Relaxed surfaces of LaAg35 (P-6m2)

Miller indices refer to the conventional cell with roughly a = 8.8 Å, c = 9.6 Å. A slab's termination, or an adsorbate's site, needn't be the most stable one. Unless it was free, the lattice is the bulk crystal's, which may come from another functional.

A (0001) slab (70 Ag and 2 La atoms), relaxed in r2SCAN with the first 36 atoms held:
72
Lattice="8.7761 0 0 -4.388 7.6003 0 0 0 32.5107" pbc="T T F"
Ag 0 1.759 12.536
Ag -2.865 6.721 12.536
Ag 2.865 6.721 12.536
Ag -1.458 4.225 12.644
Ag 1.458 4.225 12.644
Ag 0 6.751 12.644
Ag 2.912 1.681 12.677
Ag 5.864 1.681 12.677
Ag 4.388 4.238 12.677
La 0 0 15.063
Ag 4.388 2.533 15.063
Ag -1.489 2.606 15.063
Ag 1.489 2.606 15.063
Ag -2.875 5.008 15.063
Ag 2.875 5.008 15.063
Ag 0 5.067 15.063
Ag -1.387 7.586 15.063
Ag 1.387 7.586 15.063
Ag 2.912 1.681 17.448
Ag 5.864 1.681 17.448
Ag 4.388 4.238 17.448
Ag -1.458 4.225 17.481
Ag 1.458 4.225 17.481
Ag 0 6.751 17.481
Ag 0 1.759 17.59
Ag -2.865 6.721 17.59
Ag 2.865 6.721 17.59
Ag 0 0 19.877
Ag 2.96 0.028 19.877
Ag 5.816 0.028 19.877
Ag 1.504 2.549 19.877
Ag 4.388 2.533 19.877
Ag 7.272 2.549 19.877
Ag 2.932 5.023 19.877
Ag 5.844 5.023 19.877
Ag 0 5.067 19.877
Ag 0 1.686 7.921
Ag 2.934 1.694 7.906
Ag 5.842 1.694 7.906
Ag -1.46 4.224 7.893
Ag 1.46 4.224 7.893
Ag 4.388 4.213 7.906
Ag -2.928 6.757 7.921
Ag 0 6.752 7.893
Ag 2.928 6.757 7.921
Ag 2.946 0.012 10.241
Ag 5.83 0.012 10.241
Ag 1.484 2.545 10.241
Ag 7.292 2.545 10.241
Ag 2.926 5.042 10.241
Ag 5.85 5.042 10.241
Ag 0 0 10.26
Ag 4.388 2.533 10.317
Ag 0 5.067 10.266
Ag 2.926 1.689 22.246
Ag 5.85 1.689 22.246
Ag -1.449 4.23 22.215
Ag 1.449 4.23 22.215
Ag 4.388 4.222 22.246
Ag 0 6.74 22.215
Ag 0 1.66 22.269
Ag -2.95 6.77 22.269
Ag 2.95 6.77 22.269
Ag 2.976 0.004 24.582
Ag 5.8 0.004 24.582
Ag 4.388 2.533 24.648
Ag 1.492 2.576 24.582
Ag 7.284 2.576 24.582
Ag 2.903 5.021 24.582
Ag 5.873 5.021 24.582
Ag 0 5.067 24.616
La 0 0 25.336

A (0001) slab (70 Ag and 2 La atoms), relaxed in r2SCAN with the first 36 atoms held:
72
Lattice="8.7761 0 0 -4.388 7.6003 0 0 0 32.6092" pbc="T T F"
La 0 0 12.634
Ag 4.388 2.533 12.634
Ag -1.489 2.606 12.634
Ag 1.489 2.606 12.634
Ag -2.875 5.008 12.634
Ag 2.875 5.008 12.634
Ag 0 5.067 12.634
Ag -1.387 7.586 12.634
Ag 1.387 7.586 12.634
Ag 2.912 1.681 15.02
Ag 5.864 1.681 15.02
Ag 4.388 4.238 15.02
Ag -1.458 4.225 15.053
Ag 1.458 4.225 15.053
Ag 0 6.751 15.053
Ag 0 1.759 15.161
Ag -2.865 6.721 15.161
Ag 2.865 6.721 15.161
Ag 0 0 17.448
Ag 2.96 0.028 17.448
Ag 5.816 0.028 17.448
Ag 1.504 2.549 17.448
Ag 4.388 2.533 17.448
Ag 7.272 2.549 17.448
Ag 2.932 5.023 17.448
Ag 5.844 5.023 17.448
Ag 0 5.067 17.448
Ag 0 1.759 19.735
Ag -2.865 6.721 19.735
Ag 2.865 6.721 19.735
Ag -1.458 4.225 19.843
Ag 1.458 4.225 19.843
Ag 0 6.751 19.843
Ag 2.912 1.681 19.877
Ag 5.864 1.681 19.877
Ag 4.388 4.238 19.877
Ag 0 0 7.822
Ag 2.935 0.016 7.831
Ag 5.841 0.016 7.831
Ag 1.481 2.534 7.831
Ag 7.295 2.534 7.831
Ag 2.934 5.051 7.831
Ag 5.842 5.051 7.831
Ag 0 5.067 7.888
Ag 4.388 2.533 7.965
Ag 0 1.75 10.113
Ag -2.873 6.725 10.113
Ag 2.873 6.725 10.113
Ag -1.467 4.22 10.219
Ag 1.467 4.22 10.219
Ag 0 6.761 10.219
Ag 2.896 1.672 10.27
Ag 5.88 1.672 10.27
Ag 4.388 4.256 10.27
Ag -1.477 2.599 22.195
Ag 1.477 2.599 22.195
Ag -2.875 5.022 22.195
Ag 2.875 5.022 22.195
Ag 0 5.067 22.226
Ag -1.398 7.579 22.195
Ag 1.398 7.579 22.195
Ag 4.388 2.533 22.261
La 0 0 22.572
Ag 2.853 1.647 24.536
Ag 5.923 1.647 24.536
Ag 4.388 4.305 24.536
Ag -1.457 4.226 24.593
Ag 1.457 4.226 24.593
Ag 0 6.749 24.593
Ag 0 1.744 25.082
Ag -2.878 6.728 25.082
Ag 2.878 6.728 25.082

A (10-10) slab (70 Ag and 2 La atoms), relaxed in r2SCAN with the first 24 atoms held:
72
Lattice="8.7761 0 0 0 9.6281 0 0 0 29.1871" pbc="T T F"
Ag 1.489 0 12.842
Ag 7.287 0 12.842
Ag 4.388 0 12.915
Ag 1.504 4.814 12.899
Ag 4.388 4.814 12.915
Ag 7.272 4.814 12.899
Ag 0 2.527 13.689
Ag 0 7.101 13.689
Ag 2.912 2.386 13.767
Ag 5.864 2.386 13.767
Ag 2.912 7.243 13.767
Ag 5.864 7.243 13.767
La 0 0 15.448
Ag 0 4.814 15.448
Ag 2.96 4.814 15.42
Ag 5.816 4.814 15.42
Ag 3.001 0 15.462
Ag 5.775 0 15.462
Ag 4.388 2.419 16.298
Ag 1.524 2.527 16.328
Ag 7.253 2.527 16.328
Ag 1.524 7.101 16.328
Ag 7.253 7.101 16.328
Ag 4.388 7.209 16.298
La 4.388 0 7.368
Ag 1.402 0 8.022
Ag 7.374 0 8.022
Ag 1.458 4.814 8.027
Ag 4.388 4.814 8.03
Ag 7.318 4.814 8.027
Ag 0 2.415 8.664
Ag 2.904 2.434 8.698
Ag 5.872 2.434 8.698
Ag 0 7.213 8.664
Ag 2.904 7.194 8.698
Ag 5.872 7.194 8.698
Ag 2.98 0 10.353
Ag 5.796 0 10.353
Ag 0 0 10.458
Ag 0 4.814 10.452
Ag 2.928 4.814 10.457
Ag 5.848 4.814 10.457
Ag 1.466 2.397 11.22
Ag 4.388 2.4 11.242
Ag 7.311 2.397 11.22
Ag 1.466 7.231 11.22
Ag 4.388 7.228 11.242
Ag 7.311 7.231 11.22
Ag 4.388 0 18.014
Ag 1.461 4.814 18.026
Ag 4.388 4.814 17.956
Ag 7.315 4.814 18.026
Ag 1.547 0 18.113
Ag 7.229 0 18.113
Ag 0 2.36 18.736
Ag 0 7.269 18.736
Ag 2.946 2.417 18.79
Ag 5.831 2.417 18.79
Ag 2.946 7.211 18.79
Ag 5.831 7.211 18.79
Ag 0 4.814 20.523
Ag 2.934 4.814 20.524
Ag 5.842 4.814 20.524
Ag 0 0 20.579
Ag 2.947 0 20.633
Ag 5.83 0 20.633
Ag 1.455 2.411 21.166
Ag 4.388 2.428 21.203
Ag 7.322 2.411 21.166
Ag 1.455 7.217 21.166
Ag 4.388 7.2 21.203
Ag 7.322 7.217 21.166

A (20-21) slab (105 Ag and 3 La atoms), relaxed in r2SCAN with the first 38 atoms held:
108
Lattice="8.7761 0 0 4.388 20.7019 0 0 0 25.7443" pbc="T T F"
Ag 4.388 18.842 10.855
Ag 4.388 10.894 11.355
Ag 7.253 10.983 11.422
Ag 10.3 10.983 11.422
Ag 2.96 13.444 11.418
Ag 5.816 13.444 11.418
Ag 8.776 13.434 11.444
Ag 2.93 5.467 11.928
Ag 5.846 5.467 11.928
Ag 8.776 5.502 11.928
Ag 4.388 8.026 12.033
Ag 7.263 8.004 12.088
Ag 10.289 8.004 12.088
Ag 1.476 0.046 12.523
Ag 7.3 0.046 12.523
Ag 4.388 0.206 12.503
Ag 2.884 2.624 12.607
Ag 5.892 2.624 12.607
Ag 8.776 2.618 12.622
Ag 7.253 15.238 13.102
Ag 10.3 15.238 13.102
Ag 4.388 15.35 13.114
Ag 5.775 17.907 13.224
La 8.776 17.912 13.211
Ag 11.777 17.907 13.224
Ag 8.776 9.94 13.68
Ag 2.93 9.967 13.704
Ag 5.846 9.967 13.704
Ag 4.388 12.504 13.8
Ag 7.32 12.488 13.841
Ag 10.232 12.488 13.841
Ag 4.388 4.461 14.182
Ag 1.476 4.564 14.306
Ag 7.3 4.564 14.306
Ag 2.899 7.122 14.322
Ag 5.877 7.122 14.322
Ag 8.776 7.096 14.389
Ag 4.388 19.85 14.89
Ag 4.384 1.965 7.942
Ag 1.442 1.976 7.95
Ag 7.335 1.977 7.952
Ag 2.927 4.437 8.1
Ag 5.845 4.436 8.101
Ag 8.777 4.492 8.12
Ag 5.834 19.817 8.449
Ag 11.72 19.813 8.45
Ag 4.388 17.255 8.524
Ag 7.299 17.297 8.47
Ag 10.25 17.295 8.47
Ag 8.774 19.815 8.46
Ag 8.778 12.116 9.042
Ag 7.229 14.445 9.029
Ag 10.323 14.449 9.026
La 8.778 9.1 9.111
Ag 2.88 11.814 9.079
Ag 5.893 11.813 9.079
Ag 4.39 14.39 9.121
Ag 1.512 6.409 9.612
Ag 7.263 6.409 9.616
Ag 4.387 6.457 9.554
Ag 2.974 8.968 9.762
Ag 5.804 8.967 9.76
Ag 2.919 0.985 10.159
Ag 5.855 0.988 10.159
Ag 8.776 0.961 10.199
Ag 1.454 3.535 10.358
Ag 4.387 3.545 10.359
Ag 7.323 3.536 10.359
Ag 8.775 16.181 10.639
Ag 5.887 16.31 10.794
Ag 11.666 16.309 10.793
Ag 7.268 18.916 10.753
Ag 10.284 18.918 10.753
Ag 7.235 19.938 14.929
Ag 10.318 19.938 14.927
Ag 1.44 1.732 14.952
Ag 4.387 1.702 14.972
Ag 7.341 1.729 14.953
Ag 5.83 14.425 15.411
Ag 11.72 14.426 15.411
Ag 8.777 14.491 15.369
Ag 4.388 17.013 15.613
Ag 7.209 16.977 15.662
Ag 10.342 16.978 15.66
Ag 4.387 9.143 15.948
Ag 7.29 8.96 16.041
Ag 10.261 8.961 16.04
Ag 2.904 11.547 16.171
Ag 5.871 11.545 16.174
Ag 8.778 11.491 16.164
Ag 2.923 3.579 16.597
Ag 5.857 3.577 16.598
Ag 1.398 6.086 16.647
Ag 7.383 6.089 16.648
Ag 8.772 3.57 16.659
La 4.392 6.361 17.135
Ag 8.775 18.909 17.113
Ag 8.779 0.718 17.219
Ag 2.921 0.752 17.279
Ag 5.86 0.754 17.277
Ag 5.844 18.91 17.271
Ag 11.712 18.911 17.265
Ag 7.333 13.544 17.62
Ag 10.221 13.546 17.622
Ag 4.388 13.502 17.653
Ag 8.777 16.035 17.818
Ag 5.828 15.988 17.887
Ag 11.725 15.989 17.888

A (10-11) slab (70 Ag and 2 La atoms), relaxed in r2SCAN with the first 26 atoms held:
72
Lattice="8.7761 0 0 4.388 12.2664 0 0 0 26.7438" pbc="T T F"
Ag 3.001 7.549 11.808
Ag 5.775 7.549 11.808
La 8.776 7.557 11.797
Ag 5.864 10.471 11.956
Ag 11.688 10.471 11.956
Ag 8.776 10.631 11.982
Ag 2.884 0.649 12.779
Ag 5.892 0.649 12.779
Ag 8.776 0.639 12.791
Ag 2.93 3.567 12.948
Ag 5.846 3.567 12.948
Ag 8.776 3.601 12.958
Ag 4.388 5.988 13.786
Ag 7.263 5.951 13.832
Ag 10.289 5.951 13.832
Ag 4.388 8.929 13.963
Ag 7.253 8.996 14.053
Ag 10.3 8.996 14.053
Ag 4.388 1.955 14.816
Ag 8.776 11.336 14.78
Ag 5.816 11.353 14.758
Ag 11.736 11.353 14.758
Ag 1.476 2.017 14.965
Ag 7.3 2.017 14.965
Ag 2.899 4.463 15.717
Ag 5.877 4.463 15.717
Ag 5.822 10.859 7.897
Ag 8.776 10.857 7.89
Ag 11.73 10.859 7.897
Ag 1.463 1.416 8.126
Ag 4.388 1.398 8.119
Ag 7.313 1.416 8.126
Ag 2.95 3.765 8.833
Ag 5.826 3.765 8.833
Ag 8.776 3.75 8.86
Ag 8.776 6.646 8.882
Ag 2.894 6.688 9.114
Ag 5.882 6.688 9.114
Ag 7.292 9.133 9.566
Ag 10.261 9.133 9.566
Ag 4.388 9.107 9.72
Ag 4.388 12.043 10.037
Ag 7.309 12.044 9.998
Ag 10.243 12.044 9.998
Ag 1.46 2.167 10.852
Ag 4.388 2.191 10.851
Ag 7.317 2.167 10.852
Ag 7.271 5.008 10.931
Ag 10.282 5.008 10.931
Ag 4.388 5.101 10.972
Ag 8.776 4.464 15.741
Ag 2.917 7.386 15.89
Ag 5.859 7.386 15.89
Ag 8.776 7.358 15.859
Ag 4.388 9.783 16.721
Ag 7.317 9.789 16.754
Ag 10.236 9.789 16.754
Ag 2.902 0.468 16.912
Ag 5.874 0.468 16.912
Ag 8.776 0.474 16.973
Ag 1.395 2.873 17.64
Ag 7.381 2.873 17.64
Ag 4.388 5.936 17.802
Ag 7.279 5.749 17.887
Ag 10.273 5.749 17.887
La 4.388 2.897 18.234
Ag 8.776 8.141 18.577
Ag 5.865 8.214 18.629
Ag 11.687 8.214 18.629
Ag 8.776 11.169 18.746
Ag 5.856 11.104 18.759
Ag 11.696 11.104 18.759
